Relaxed structures: amorphous Al0.8Sr0.2O1.4 on GaN

The learned potential PET-MAD made the insulator by melting and quenching. DFT then relaxed each cell, the stacks only partly.

A periodic stack with two interfaces, and hydrogen caps where the channel is cut (Al40Ga120H18N120O79Sr10), relaxed in r2SCAN:
387
Lattice="9.5674 5.5237 0 -9.5674 5.5237 0 0 0 47.1541" pbc="T T T"
Ga -1.618 2.734 0.02
Ga -4.792 2.772 0.03
Ga 1.546 2.841 0.033
Ga -4.818 8.228 -0.001
Ga -9.534 5.542 0.062
Ga -6.385 5.506 0.058
Ga 6.378 5.507 0.133
N -1.588 4.607 0.533
N 3.149 7.336 0.547
N 3.112 1.84 0.639
N 4.781 4.559 0.634
N -3.18 7.361 0.613
N -0.042 7.401 0.63
N -1.561 10.133 0.648
N -0.016 1.856 0.664
N -4.776 4.622 0.667
N 1.586 4.648 0.681
N 6.384 7.353 0.709
N 1.595 10.101 0.659
Ga 3.177 7.356 2.545
Ga -3.187 1.844 2.627
Ga -0.001 1.846 2.609
Ga 3.175 1.842 2.593
Ga -4.778 4.607 2.601
Ga -1.594 4.607 2.555
Ga 1.596 4.613 2.601
Ga 4.773 4.596 2.59
Ga -3.185 7.364 2.575
Ga -0.005 7.373 2.581
Ga -1.586 10.123 2.607
Ga 1.597 10.118 2.603
N 0 0 3.237
N -4.784 2.762 3.237
N -1.595 2.762 3.237
N 1.595 2.762 3.237
N 4.784 2.762 3.237
N -6.378 5.524 3.237
N -3.189 5.524 3.237
N 0 5.524 3.237
N 3.189 5.524 3.237
N 6.378 5.524 3.237
N -1.595 8.286 3.237
N 1.595 8.286 3.237
Ga 0 0 5.194
Ga -4.784 2.762 5.194
Ga -1.595 2.762 5.194
Ga 1.595 2.762 5.194
Ga 4.784 2.762 5.194
Ga -6.378 5.524 5.194
Ga -3.189 5.524 5.194
Ga 0 5.524 5.194
Ga 3.189 5.524 5.194
Ga 6.378 5.524 5.194
Ga -1.595 8.286 5.194
Ga 1.595 8.286 5.194
N -3.189 1.841 5.835
N 0 1.841 5.835
N 3.189 1.841 5.835
N -7.973 4.603 5.835
N -4.784 4.603 5.835
N -1.595 4.603 5.835
N 1.595 4.603 5.835
N 4.784 4.603 5.835
N 7.973 4.603 5.835
N -3.189 7.365 5.835
N 0 7.365 5.835
N 3.189 7.365 5.835
Ga -3.189 1.841 7.792
Ga 0 1.841 7.792
Ga 3.189 1.841 7.792
Ga -7.973 4.603 7.792
Ga -4.784 4.603 7.792
Ga -1.595 4.603 7.792
Ga 1.595 4.603 7.792
Ga 4.784 4.603 7.792
Ga 7.973 4.603 7.792
Ga -3.189 7.365 7.792
Ga 0 7.365 7.792
Ga 3.189 7.365 7.792
N 0 0 8.432
N -4.784 2.762 8.432
N -1.595 2.762 8.432
N 1.595 2.762 8.432
N 4.784 2.762 8.432
N -6.378 5.524 8.432
N -3.189 5.524 8.432
N 0 5.524 8.432
N 3.189 5.524 8.432
N 6.378 5.524 8.432
N -1.595 8.286 8.432
N 1.595 8.286 8.432
Ga 0 0 10.389
Ga -4.784 2.762 10.389
Ga -1.595 2.762 10.389
Ga 1.595 2.762 10.389
Ga 4.784 2.762 10.389
Ga -6.378 5.524 10.389
Ga -3.189 5.524 10.389
Ga 0 5.524 10.389
Ga 3.189 5.524 10.389
Ga 6.378 5.524 10.389
Ga -1.595 8.286 10.389
Ga 1.595 8.286 10.389
N -3.189 1.841 11.029
N 0 1.841 11.029
N 3.189 1.841 11.029
N -7.973 4.603 11.029
N -4.784 4.603 11.029
N -1.595 4.603 11.029
N 1.595 4.603 11.029
N 4.784 4.603 11.029
N 7.973 4.603 11.029
N -3.189 7.365 11.029
N 0 7.365 11.029
N 3.189 7.365 11.029
H -3.189 1.841 12.049
H 0 1.841 12.049
H 3.189 1.841 12.049
H -7.973 4.603 12.049
H -1.595 4.603 12.049
H 4.784 4.603 12.049
H -3.189 7.365 12.049
H 0 7.365 12.049
H 3.189 7.365 12.049
H -3.189 1.841 16.009
H 0 1.841 16.009
H 3.189 1.841 16.009
H -7.973 4.603 16.009
H -1.595 4.603 16.009
H 4.784 4.603 16.009
H -3.189 7.365 16.009
H 0 7.365 16.009
H 3.189 7.365 16.009
N -3.189 1.841 17.029
N 0 1.841 17.029
N 3.189 1.841 17.029
N -7.973 4.603 17.029
N -4.784 4.603 17.029
N -1.595 4.603 17.029
N 1.595 4.603 17.029
N 4.784 4.603 17.029
N 7.973 4.603 17.029
N -3.189 7.365 17.029
N 0 7.365 17.029
N 3.189 7.365 17.029
Ga 0 0 17.669
Ga -4.784 2.762 17.669
Ga -1.595 2.762 17.669
Ga 1.595 2.762 17.669
Ga 4.784 2.762 17.669
Ga -6.378 5.524 17.669
Ga -3.189 5.524 17.669
Ga 0 5.524 17.669
Ga 3.189 5.524 17.669
Ga 6.378 5.524 17.669
Ga -1.595 8.286 17.669
Ga 1.595 8.286 17.669
N 0 0 19.626
N -4.784 2.762 19.626
N -1.595 2.762 19.626
N 1.595 2.762 19.626
N 4.784 2.762 19.626
N -6.378 5.524 19.626
N -3.189 5.524 19.626
N 0 5.524 19.626
N 3.189 5.524 19.626
N 6.378 5.524 19.626
N -1.595 8.286 19.626
N 1.595 8.286 19.626
Ga -3.189 1.841 20.266
Ga 0 1.841 20.266
Ga 3.189 1.841 20.266
Ga -7.973 4.603 20.266
Ga -4.784 4.603 20.266
Ga -1.595 4.603 20.266
Ga 1.595 4.603 20.266
Ga 4.784 4.603 20.266
Ga 7.973 4.603 20.266
Ga -3.189 7.365 20.266
Ga 0 7.365 20.266
Ga 3.189 7.365 20.266
N -3.189 1.841 22.223
N 0 1.841 22.223
N 3.189 1.841 22.223
N -7.973 4.603 22.223
N -4.784 4.603 22.223
N -1.595 4.603 22.223
N 1.595 4.603 22.223
N 4.784 4.603 22.223
N 7.973 4.603 22.223
N -3.189 7.365 22.223
N 0 7.365 22.223
N 3.189 7.365 22.223
Ga 0 0 22.863
Ga -4.784 2.762 22.863
Ga -1.595 2.762 22.863
Ga 1.595 2.762 22.863
Ga 4.784 2.762 22.863
Ga -6.378 5.524 22.863
Ga -3.189 5.524 22.863
Ga 0 5.524 22.863
Ga 3.189 5.524 22.863
Ga 6.378 5.524 22.863
Ga -1.595 8.286 22.863
Ga 1.595 8.286 22.863
N 0 0 24.82
N -4.784 2.762 24.82
N -1.595 2.762 24.82
N 1.595 2.762 24.82
N 4.784 2.762 24.82
N -6.378 5.524 24.82
N -3.189 5.524 24.82
N 0 5.524 24.82
N 3.189 5.524 24.82
N 6.378 5.524 24.82
N -1.595 8.286 24.82
N 1.595 8.286 24.82
Ga 3.183 1.851 25.434
Ga -4.773 4.608 25.438
Ga 4.782 4.614 25.43
Ga 3.187 7.366 25.437
Ga -3.178 1.848 25.466
Ga -0.001 1.847 25.502
Ga -1.582 4.596 25.533
Ga 1.584 4.605 25.517
Ga -3.174 7.355 25.469
Ga -0.014 7.356 25.521
Ga -1.586 10.119 25.468
Ga 1.587 10.128 25.454
N -3.174 1.857 27.426
N 3.205 1.866 27.373
N -7.966 4.622 27.403
N -4.759 4.615 27.367
N 4.796 4.626 27.365
N -3.164 7.337 27.422
N 3.195 7.375 27.356
N -1.577 10.123 27.396
N 0.019 1.857 27.459
N -1.562 4.577 27.51
N 1.596 4.607 27.493
N -0.032 7.365 27.499
Ga -4.779 2.773 27.944
Ga 4.822 2.784 27.897
Ga -6.363 5.536 27.915
Ga 3.211 5.54 28.036
Ga 6.39 5.531 27.972
Ga 1.593 8.297 28.012
Ga 1.615 2.753 28.11
Ga -9.55 5.523 28.088
Ga -3.157 5.503 28.113
Ga -1.58 2.737 28.201
Ga -1.625 8.311 28.158
Ga 0.005 5.528 28.288
O 4.823 2.918 29.786
O -5.03 2.965 29.821
O 6.496 5.394 29.832
O -6.077 5.739 29.774
O 3.329 5.807 29.849
O 1.778 8.268 29.821
O -3.321 5.214 29.93
O 9.459 5.544 29.904
O -1.655 2.372 30.032
O 1.986 2.582 29.951
O -1.947 8.423 29.995
O 0.004 5.501 30.118
Al -4.863 4.618 30.435
Al -6.022 7.414 30.402
Al 3.209 7.455 30.4
Al 7.937 6.194 30.537
Al 6.182 3.777 30.578
Sr 1.894 4.581 31.353
Sr 0.018 7.908 31.371
Sr -1.764 4.296 31.665
Sr 1.062 0.876 31.966
O -5.956 7.257 32.101
O 3.07 7.449 32.129
O 5.855 4.21 32.235
O -5.119 4.59 32.167
O 8.165 5.763 32.224
O 0.277 3.32 33.007
O -0.301 5.975 33.125
Al -4.998 6.172 33.131
Al 3.4 8.925 33.061
Al 7.293 4.558 33.195
O -3.254 6.289 33.25
O 1.917 9.885 33.268
O -1.365 8.556 33.416
Sr 4.475 5.935 33.742
Al -1.712 6.853 33.809
Al 0.672 4.787 34.036
O 2.4 4.823 34.006
O -2.134 2.7 34.242
O 4.492 8.31 34.258
Al -0.436 2.507 34.454
O -6.042 6.177 34.563
O 0.686 1.151 34.693
Al -7.612 5.383 34.738
O 6.842 5.079 34.809
Al -3.582 2.957 35.193
O -1.482 6.574 35.523
O 0.026 4.053 35.562
Sr 3.305 2.847 35.687
Sr -0.778 9.109 35.817
O 1.583 9.822 36.03
O -3.608 4.436 36.117
Al -2.974 6.024 36.349
O 5.823 7.224 36.436
Al 6.288 5.543 36.472
O -4.053 7.331 36.555
O 5.008 4.387 36.798
Al -0.435 4.96 37.086
O 7.603 5.139 37.581
Al 1.687 9.607 37.738
O -1.971 5.717 37.836
Al -4.281 8.513 37.833
O 0.893 5.89 37.924
O 0.076 9.018 38.144
Sr -4.524 3.373 38.217
O -0.328 3.784 38.426
O 3.726 2.537 38.499
O -7.181 5.517 38.467
O 2.588 8.366 38.566
Al 2.286 6.653 38.734
Al -1.445 9.534 38.809
O 3.954 6.2 38.863
O -2.76 8.27 38.911
Sr 0.415 1.602 39.047
Al -2.628 6.476 39.295
Al -5.992 6.54 39.356
O -4.294 5.9 39.506
Al 0.216 5.058 39.568
O -0.807 10.168 40.312
O -1.172 6.087 40.423
O 1.528 6.157 40.36
Al 4.683 6.476 40.355
O -4.476 2.662 40.714
O -7.157 6.724 40.73
O -1.2 1.74 40.89
O 0.69 3.868 40.907
O 6.109 5.541 40.886
Sr 1.397 9.256 40.934
Al 7.825 5.671 41.327
Al 2.09 4.968 41.728
O 3.768 5.712 41.736
Al -0.502 2.96 41.871
Al -0.413 6.52 42.025
Al -3.775 3.177 42.222
Al -7.402 6.737 42.43
Al 5.376 5.456 42.513
O -1.984 3.707 42.645
O 0.179 8.047 42.679
O -7.773 5.076 42.949
O 0.833 5.519 42.892
O 0.511 1.992 43.003
O 7.657 5.18 43.001
O 2.542 3.838 43.11
O -4.265 4.72 43.069
O 5.782 7.127 43.132
O -5.896 7.064 43.307
O -1.58 6.428 43.369
O 5.412 4.011 43.521
Al -2.605 5.087 43.669
Al 3.902 3.218 44.067
Al 7.043 4.221 44.295
Al 1.523 4.747 44.423
Al -5.046 5.928 44.403
Al -0.201 7.511 44.371
Al -7.939 4.657 44.605
Al 0.029 1.88 44.683
Al 6.338 7.187 44.796
O -3.4 5.525 45.231
O -1.577 8.511 45.197
O 1.161 8.58 45.241
O -1.607 2.33 45.264
O 3.111 4.878 45.3
O 0.354 5.953 45.329
O 0.424 0.283 45.364
O 1.021 3.171 45.385
O -6.383 5.183 45.361
O 6.526 5.521 45.433
O -4.977 7.756 45.401
O -4.449 2.647 45.451
Ga 3.2 5.461 47.05
Ga -3.208 5.525 47.084
Ga 0.032 5.574 47.129
Ga -1.618 8.318 47.119
Ga 1.549 8.279 47.083

A periodic stack with two interfaces, and hydrogen caps where the channel is cut (Al40Ga120H18N120O79Sr10), relaxed in r2SCAN:
387
Lattice="9.5674 5.5237 0 -9.5674 5.5237 0 0 0 47.9976" pbc="T T T"
Ga -4.734 2.804 0.004
Ga -3.158 5.517 0.022
Ga 0.005 11.027 0.018
Ga 4.768 2.753 0.056
Ga 6.368 5.58 0.09
Ga -1.631 8.329 0.1
Ga 3.161 5.538 0.22
N -1.503 4.657 0.546
N 1.635 10.038 0.456
N 1.593 4.547 0.586
N -6.378 7.315 0.626
N 3.222 7.375 0.642
N 0.037 1.808 0.667
N -3.148 1.9 0.66
N -4.768 4.638 0.659
N 4.758 4.603 0.655
N 7.971 4.631 0.695
N -3.201 7.371 0.664
N -0.087 7.425 0.768
Ga -1.579 4.61 2.542
Ga 1.606 10.114 2.525
Ga 0 1.838 2.592
Ga -3.178 1.859 2.592
Ga -4.786 4.615 2.59
Ga 1.579 4.584 2.6
Ga 4.788 4.597 2.629
Ga 7.979 4.606 2.622
Ga -6.383 7.35 2.579
Ga -3.187 7.361 2.609
Ga 3.196 7.383 2.617
Ga -0.013 7.373 2.654
N 0 0 3.237
N -4.784 2.762 3.237
N -1.595 2.762 3.237
N 1.595 2.762 3.237
N 4.784 2.762 3.237
N -6.378 5.524 3.237
N -3.189 5.524 3.237
N 0 5.524 3.237
N 3.189 5.524 3.237
N 6.378 5.524 3.237
N -1.595 8.286 3.237
N 1.595 8.286 3.237
Ga 0 0 5.194
Ga -4.784 2.762 5.194
Ga -1.595 2.762 5.194
Ga 1.595 2.762 5.194
Ga 4.784 2.762 5.194
Ga -6.378 5.524 5.194
Ga -3.189 5.524 5.194
Ga 0 5.524 5.194
Ga 3.189 5.524 5.194
Ga 6.378 5.524 5.194
Ga -1.595 8.286 5.194
Ga 1.595 8.286 5.194
N -3.189 1.841 5.834
N 0 1.841 5.834
N 3.189 1.841 5.834
N -7.973 4.603 5.834
N -4.784 4.603 5.834
N -1.595 4.603 5.834
N 1.595 4.603 5.834
N 4.784 4.603 5.834
N 7.973 4.603 5.834
N -3.189 7.365 5.834
N 0 7.365 5.834
N 3.189 7.365 5.834
Ga -3.189 1.841 7.792
Ga 0 1.841 7.792
Ga 3.189 1.841 7.792
Ga -7.973 4.603 7.792
Ga -4.784 4.603 7.792
Ga -1.595 4.603 7.792
Ga 1.595 4.603 7.792
Ga 4.784 4.603 7.792
Ga 7.973 4.603 7.792
Ga -3.189 7.365 7.792
Ga 0 7.365 7.792
Ga 3.189 7.365 7.792
N 0 0 8.432
N -4.784 2.762 8.432
N -1.595 2.762 8.432
N 1.595 2.762 8.432
N 4.784 2.762 8.432
N -6.378 5.524 8.432
N -3.189 5.524 8.432
N 0 5.524 8.432
N 3.189 5.524 8.432
N 6.378 5.524 8.432
N -1.595 8.286 8.432
N 1.595 8.286 8.432
Ga 0 0 10.389
Ga -4.784 2.762 10.389
Ga -1.595 2.762 10.389
Ga 1.595 2.762 10.389
Ga 4.784 2.762 10.389
Ga -6.378 5.524 10.389
Ga -3.189 5.524 10.389
Ga 0 5.524 10.389
Ga 3.189 5.524 10.389
Ga 6.378 5.524 10.389
Ga -1.595 8.286 10.389
Ga 1.595 8.286 10.389
N -3.189 1.841 11.029
N 0 1.841 11.029
N 3.189 1.841 11.029
N -7.973 4.603 11.029
N -4.784 4.603 11.029
N -1.595 4.603 11.029
N 1.595 4.603 11.029
N 4.784 4.603 11.029
N 7.973 4.603 11.029
N -3.189 7.365 11.029
N 0 7.365 11.029
N 3.189 7.365 11.029
H -3.189 1.841 12.049
H 0 1.841 12.049
H 3.189 1.841 12.049
H -7.973 4.603 12.049
H -1.595 4.603 12.049
H 4.784 4.603 12.049
H -3.189 7.365 12.049
H 0 7.365 12.049
H 3.189 7.365 12.049
H -3.189 1.841 16.009
H 0 1.841 16.009
H 3.189 1.841 16.009
H -7.973 4.603 16.009
H -1.595 4.603 16.009
H 4.784 4.603 16.009
H -3.189 7.365 16.009
H 0 7.365 16.009
H 3.189 7.365 16.009
N -3.189 1.841 17.029
N 0 1.841 17.029
N 3.189 1.841 17.029
N -7.973 4.603 17.029
N -4.784 4.603 17.029
N -1.595 4.603 17.029
N 1.595 4.603 17.029
N 4.784 4.603 17.029
N 7.973 4.603 17.029
N -3.189 7.365 17.029
N 0 7.365 17.029
N 3.189 7.365 17.029
Ga 0 0 17.669
Ga -4.784 2.762 17.669
Ga -1.595 2.762 17.669
Ga 1.595 2.762 17.669
Ga 4.784 2.762 17.669
Ga -6.378 5.524 17.669
Ga -3.189 5.524 17.669
Ga 0 5.524 17.669
Ga 3.189 5.524 17.669
Ga 6.378 5.524 17.669
Ga -1.595 8.286 17.669
Ga 1.595 8.286 17.669
N 0 0 19.626
N -4.784 2.762 19.626
N -1.595 2.762 19.626
N 1.595 2.762 19.626
N 4.784 2.762 19.626
N -6.378 5.524 19.626
N -3.189 5.524 19.626
N 0 5.524 19.626
N 3.189 5.524 19.626
N 6.378 5.524 19.626
N -1.595 8.286 19.626
N 1.595 8.286 19.626
Ga -3.189 1.841 20.266
Ga 0 1.841 20.266
Ga 3.189 1.841 20.266
Ga -7.973 4.603 20.266
Ga -4.784 4.603 20.266
Ga -1.595 4.603 20.266
Ga 1.595 4.603 20.266
Ga 4.784 4.603 20.266
Ga 7.973 4.603 20.266
Ga -3.189 7.365 20.266
Ga 0 7.365 20.266
Ga 3.189 7.365 20.266
N -3.189 1.841 22.223
N 0 1.841 22.223
N 3.189 1.841 22.223
N -7.973 4.603 22.223
N -4.784 4.603 22.223
N -1.595 4.603 22.223
N 1.595 4.603 22.223
N 4.784 4.603 22.223
N 7.973 4.603 22.223
N -3.189 7.365 22.223
N 0 7.365 22.223
N 3.189 7.365 22.223
Ga 0 0 22.863
Ga -4.784 2.762 22.863
Ga -1.595 2.762 22.863
Ga 1.595 2.762 22.863
Ga 4.784 2.762 22.863
Ga -6.378 5.524 22.863
Ga -3.189 5.524 22.863
Ga 0 5.524 22.863
Ga 3.189 5.524 22.863
Ga 6.378 5.524 22.863
Ga -1.595 8.286 22.863
Ga 1.595 8.286 22.863
N 0 0 24.82
N -4.784 2.762 24.82
N -1.595 2.762 24.82
N 1.595 2.762 24.82
N 4.784 2.762 24.82
N -6.378 5.524 24.82
N -3.189 5.524 24.82
N 0 5.524 24.82
N 3.189 5.524 24.82
N 6.378 5.524 24.82
N -1.595 8.286 24.82
N 1.595 8.286 24.82
Ga 7.958 4.597 25.409
Ga -3.195 7.362 25.442
Ga 1.595 10.124 25.44
Ga 3.187 1.844 25.451
Ga -3.177 1.855 25.483
Ga -0.005 1.853 25.458
Ga -4.786 4.593 25.48
Ga -1.571 4.595 25.507
Ga 1.592 4.624 25.523
Ga 4.769 4.601 25.468
Ga 0.004 7.363 25.476
Ga 3.189 7.366 25.509
N 7.904 4.577 27.337
N 0.008 1.835 27.393
N 3.181 1.848 27.39
N -3.15 1.858 27.417
N -8 4.629 27.373
N -4.805 4.587 27.442
N -1.531 4.581 27.45
N 4.745 4.58 27.404
N -3.207 7.344 27.385
N -0.017 7.41 27.429
N 1.577 4.648 27.496
N 3.164 7.389 27.463
Ga 9.486 5.514 27.885
Ga -1.646 8.277 27.947
Ga 1.583 2.786 28.008
Ga -6.399 5.526 27.997
Ga -3.159 5.465 28.006
Ga 6.329 5.532 27.952
Ga -4.792 8.271 28.013
Ga 1.588 8.335 28.065
Ga 4.799 8.266 28.133
Ga -1.549 2.747 28.193
Ga 3.183 5.54 28.211
Ga -0.008 5.582 28.235
O -0.371 10.736 29.722
O 6.344 5.381 29.808
O -2.977 5.528 29.783
O -6.789 5.676 29.849
O 1.74 2.691 29.859
O -4.806 7.79 29.868
O 5.06 8.026 29.899
O 1.277 8.769 29.901
O -1.175 2.665 29.98
O 3.535 5.617 29.96
O 0.105 6.141 29.977
O -1.848 8.314 30.018
Al 3.134 1.827 30.542
Al -8.332 4.989 30.482
Al 7.723 4.625 30.553
Al 4.96 6.382 30.592
Al -3.302 7.016 30.568
Al -0.054 7.743 30.582
Al 0.284 2.5 30.956
O 0.934 0.823 31.62
Sr -3.135 3.602 31.655
O -3.614 6.421 32.145
O 0.383 3.645 32.227
O 5.64 6.595 32.156
O -0.046 8.218 32.211
O 7.878 4.784 32.264
O -6.354 7.371 32.266
Sr 1.042 5.932 32.949
O -1.661 2.182 33.124
Al 7.11 6.162 33.173
Al -7.691 6.342 33.218
Al -4.928 6.814 33.197
O 3.226 5.323 33.38
O 3.908 8.231 33.525
Al -0.502 9.478 33.504
O 1.277 10.126 33.643
Al -0.253 3.003 33.75
O -6.019 5.602 33.924
Al 4.358 6.531 33.939
Al -6.665 3.93 34.202
O 1.106 1.962 34.326
O -4.404 8.014 34.3
O 5.959 5.825 34.451
O -1.216 8.174 34.65
O -0.622 4.441 34.685
O 8.43 5.284 34.702
O 1.37 7.331 35.025
Sr 3.118 3.618 35.074
Al -2.935 7.977 35.207
Al 6.999 5.332 35.767
O 3.904 6.437 35.757
O -2.805 6.389 35.916
Al -0.053 7.674 35.917
Al -1.596 5.077 36.002
O 2.911 9.3 35.971
Al 2.685 7.554 36.183
O 6.499 3.752 36.413
Sr -8.741 5.82 36.37
Sr -4.904 5.287 36.849
O -2.53 3.911 36.861
O -0.367 6.128 36.872
O -6.585 7.121 36.91
O 6.85 6.433 37.095
O 0.164 8.925 37.168
O 2.246 4.291 37.36
Al -2.969 2.509 37.743
O 2.01 6.998 37.839
Al 1.004 5.452 37.884
Sr 4.577 5.561 37.879
Al 2.11 2.618 38.017
O 0.44 2.089 38.124
O -4.642 2.695 38.32
Sr -2.129 7.954 38.389
Al 1.22 8.485 38.577
O -4.097 6.393 38.934
O 0.263 4.655 39.235
O 2.553 9.415 39.193
O -2.054 2.499 39.291
Al -0.355 3.033 39.378
O 5.248 3.561 39.443
O 2.728 2.447 39.677
Al -5.484 3.301 39.721
Al -5.175 7.585 39.665
O -0.017 8.019 39.687
O 5.674 6.06 40.083
Al -3.478 5.883 40.523
Al 7.052 6.894 40.535
O -4.201 4.295 40.698
Al 5.084 4.636 40.815
O -1.888 6.4 40.841
O -0.221 2.571 41.104
Al -0.367 7.233 41.187
O -4.694 6.991 41.332
O 3.918 7.933 41.347
O 3.516 5.033 41.451
O 8.119 5.73 41.459
Sr 1.905 3.28 41.819
O 1.125 6.531 41.928
Al 2.913 6.576 42.038
Al -4.26 3.308 42.133
O -2.79 2.23 42.203
O 5.968 3.866 42.168
Al -0.961 1.69 42.395
Al -1.843 9.79 42.449
O -0.716 8.47 42.468
Al -4.397 7.871 42.81
O 0.097 1.828 43.737
O 3.589 2.366 43.684
O -4.416 3.972 43.727
O 3.159 6.8 43.76
O -3.245 7.251 43.911
O 7.613 5.102 43.977
Sr 0.908 7.467 44.135
Sr 5.414 6.824 44.456
Al -4.56 4.566 45.334
Al -6.227 7.364 45.308
Al 0.055 1.729 45.433
Al 7.766 4.72 45.606
Al -3.216 7.391 45.567
O -5.994 5.627 45.921
O 1.729 2.212 46.103
O -1.133 2.747 46.174
O -4.679 3.055 46.226
O 9.292 5.555 46.159
O -3.284 5.677 46.159
O -4.793 8.072 46.207
O -1.872 8.474 46.197
O 6.358 5.477 46.304
O 1.163 6.704 46.631
Ga -6.32 5.494 47.844
Ga -1.532 2.777 47.916
Ga 0.116 5.678 47.928
Ga 1.536 8.089 47.946
Ga 1.603 2.678 47.962
